Relaxed structures from a DFT study of anatase TiO2 with 2 Ga for Ti and 2 Sb for Ti in 8 formula units; lowest arrangement found, stress-free

They can include metastable forms, forms that only their symmetry keeps from distorting, and reference structures, such as a clean host or a free molecule. Many lattices were held, and may come from another functional. Learned potentials proposed many of the starting structures, and made any amorphous part.

A crystal, started in the anatase structure (GaTi2SbO8), loosely relaxed in PBEsol with the lattice free:
{"group": "P222_1", "cell": {"a": 5.403, "b": 5.409, "c": 9.74}, "sites": [["Ga", "2c", 0, 0.2499, 0.75], ["O", "4e", 0.0047, 0.2463, 0.9548], ["O", "4e", 0.2533, 0.4947, 0.2966], ["O", "4e", 0.2538, 0.0027, 0.202], ["O", "4e", 0.4981, 0.2459, 0.0439], ["Sb", "2b", 0.2452, 0.5, 0.5], ["Ti", "2a", 0.2501, 0, 0], ["Ti", "2d", 0.5, 0.2326, 0.25]]}

A crystal, started in the anatase structure (GaTi2SbO8), loosely relaxed in PBEsol with the lattice free:
{"group": "C2/m", "cell": {"a": 7.683, "b": 7.531, "c": 9.803, "beta": 90.04}, "sites": [["Ga", "4i", 0.1194, 0, 0.6239], ["O", "4i", 0.123, 0, 0.8364], ["O", "4i", 0.1245, 0.5, 0.419], ["O", "4i", 0.1247, 0, 0.4226], ["O", "4i", 0.1266, 0.5, 0.8331], ["O", "8j", 0.1251, 0.2512, 0.0798], ["O", "8j", 0.1253, 0.247, 0.6767], ["Sb", "4i", 0.13, 0.5, 0.6265], ["Ti", "8j", 0.125, 0.2435, 0.8817]]}

A crystal, started in the anatase structure (2 Ga, 16 O, 2 Sb and 4 Ti atoms), loosely relaxed in PBEsol with the lattice free:
24
Lattice="3.8252 3.8002 -0.0043 3.8258 -3.8007 0.0026 0.0022 0.0088 -9.7696" pbc="T T T"
O 3.828 -1.89 -9.356
O 3.83 1.911 -9.364
O 3.831 -3.776 -7.8
O 3.833 0.001 -7.804
Ga 3.796 -1.887 -7.36
Sb 3.864 1.913 -7.369
O 5.737 -1.891 -6.862
O 1.929 -1.88 -6.826
O 3.807 -1.905 -5.315
O 3.854 1.897 -5.318
Ti 1.98 -1.922 -4.813
Sb 1.898 1.884 -4.844
O 5.736 0.016 -4.452
O 1.911 -0.026 -4.426
O 5.745 -1.864 -2.864
O 5.744 1.876 -2.898
Ga 1.911 -0.001 -2.403
Ti 5.736 0.048 -2.349
O 3.811 -3.783 -1.995
O 3.842 0.002 -2
O 1.914 -0.002 -0.42
O 5.739 0.006 -0.44
Ti 3.852 -3.747 -0.072
Ti 3.798 -0.052 -0.074

A crystal, started in the anatase structure (GaTi2SbO8), relaxed in PBEsol with the lattice free:
{"group": "P2", "cell": {"a": 5.408, "b": 5.407, "c": 5.546, "beta": 118.69}, "sites": [["Ga", "1a", 0, 0.7516, 0], ["O", "2e", 0.2024, 0.7418, 0.4095], ["O", "2e", 0.208, 0.5002, 0.904], ["O", "2e", 0.2897, 0.2494, 0.5878], ["O", "2e", 0.2988, 0.0069, 0.0931], ["Sb", "1d", 0.5, 0.9917, 0.5], ["Ti", "1b", 0, 0.496, 0.5], ["Ti", "1c", 0.5, 0.269, 0]]}

A crystal, started in the anatase structure (GaTi2SbO8), relaxed in r2SCAN+rVV10 with the lattice free:
{"group": "P2", "cell": {"a": 5.399, "b": 5.399, "c": 5.513, "beta": 118.84}, "sites": [["Ga", "1a", 0, 0.7509, 0], ["O", "2e", 0.2048, 0.7434, 0.4133], ["O", "2e", 0.2083, 0.5001, 0.9071], ["O", "2e", 0.2893, 0.2492, 0.5846], ["O", "2e", 0.2976, 0.0051, 0.0916], ["Sb", "1d", 0.5, 0.9924, 0.5], ["Ti", "1b", 0, 0.498, 0.5], ["Ti", "1c", 0.5, 0.268, 0]]}

A crystal, started in the anatase structure (GaTi2SbO8), relaxed in LDA with the lattice free:
{"group": "P2", "cell": {"a": 5.361, "b": 5.359, "c": 5.497, "beta": 118.59}, "sites": [["Ga", "1a", 0, 0.7517, 0], ["O", "2e", 0.2028, 0.7413, 0.4099], ["O", "2e", 0.208, 0.5012, 0.9047], ["O", "2e", 0.2894, 0.2489, 0.5879], ["O", "2e", 0.2977, 0.0069, 0.092], ["Sb", "1d", 0.5, 0.9915, 0.5], ["Ti", "1b", 0, 0.4961, 0.5], ["Ti", "1c", 0.5, 0.2688, 0]]}
